Relaxed point defects in Co21Ge2B6 (Fm-3m)

Each is one defect in a periodic cell, named by the atoms that it adds and removes. Nearby atoms may have rearranged, and its site needn't be the most stable one. Unless it was free, the lattice is the bulk crystal's, which may come from another functional.

One interstitial H atom (B12Co42Ge4H, net moment 50 μB), relaxed in r2SCAN with the lattice free:
59
Lattice="5.1981 -5.1992 0 -5.1981 -5.1992 0 0 0 -10.3884" pbc="T T T"
Co -1.221 -6.452 -9.141
Co 1.271 -6.453 -9.138
Co -1.221 -3.951 -9.141
Co 1.271 -3.95 -9.138
Co 0.013 -8.635 -8.626
Co -3.424 -5.202 -8.618
Co 3.447 -5.202 -8.627
Co 0.013 -1.769 -8.626
B 0.024 -5.202 -8.072
Ge -2.583 -7.794 -7.779
Ge -2.583 -2.61 -7.779
B -5.187 -5.202 -7.493
Co 0.011 -6.969 -6.96
Co -1.754 -5.202 -6.958
Co 1.782 -5.202 -6.958
Co 0.011 -3.434 -6.96
Co -1.232 -9.157 -6.441
Co -3.944 -6.445 -6.438
Co -3.944 -3.958 -6.438
Co -1.232 -1.247 -6.441
B 0.011 -8.099 -5.198
Co -1.756 -6.97 -5.198
Co 1.776 -6.965 -5.198
B -2.885 -5.202 -5.198
Co 0.01 -5.202 -5.198
B 2.912 -5.202 -5.198
Co -1.756 -3.433 -5.198
Co 1.776 -3.438 -5.198
B 0.011 -2.304 -5.198
Co -1.232 -9.157 -3.955
Co -3.944 -6.445 -3.957
Co -3.944 -3.958 -3.957
Co -1.232 -1.247 -3.955
Co 0.011 -6.969 -3.435
Co -1.754 -5.202 -3.437
Co 1.782 -5.202 -3.437
Co 0.011 -3.434 -3.435
B -5.187 -5.202 -2.902
Ge -2.583 -7.794 -2.616
Ge -2.583 -2.61 -2.616
B 0.024 -5.202 -2.323
Co 0.013 -8.635 -1.77
Co -3.424 -5.202 -1.777
Co 3.447 -5.202 -1.769
Co 0.013 -1.769 -1.77
Co -1.221 -6.452 -1.254
Co 1.271 -6.453 -1.257
Co -1.221 -3.951 -1.254
Co 1.271 -3.95 -1.257
Co -1.75 -8.639 -0.003
B 0.024 -7.518 -0.003
Co -3.418 -6.978 -0.003
Co -5.179 -5.202 -0.003
B -2.385 -5.202 -0.003
H -0.943 -5.202 -0.003
B 2.315 -5.202 -0.003
Co -3.418 -3.426 -0.003
B 0.024 -2.885 -0.003
Co -1.75 -1.765 -0.003
